Relaxed surfaces of W9Ta2As (P4/nmm)

Miller indices refer to the conventional cell with roughly a = 3.2 Å, c = 37.5 Å. A slab's termination, or an adsorbate's site, needn't be the most stable one. Unless it was free, the lattice is the bulk crystal's, which may come from another functional.

A (001) slab (2 As, 4 Ta and 18 W atoms), relaxed in PBEsol:
24
Lattice="3.1892 0 0 0 3.1892 0 0 0 50.6518" pbc="T T F"
As 2.392 2.392 7.389
W 0.797 0.797 8.724
W 2.392 2.392 10.281
W 0.797 0.797 11.821
Ta 2.392 2.392 13.433
W 0.797 0.797 15.071
W 2.392 2.392 16.606
W 0.797 0.797 18.196
W 2.392 2.392 19.735
Ta 0.797 0.797 21.363
W 2.392 2.392 22.992
W 0.797 0.797 24.529
W 2.392 2.392 26.123
W 0.797 0.797 27.66
Ta 2.392 2.392 29.289
W 0.797 0.797 30.917
W 2.392 2.392 32.455
W 0.797 0.797 34.045
W 2.392 2.392 35.581
Ta 0.797 0.797 37.218
W 2.392 2.392 38.831
W 0.797 0.797 40.371
W 2.392 2.392 41.928
As 0.797 0.797 43.263
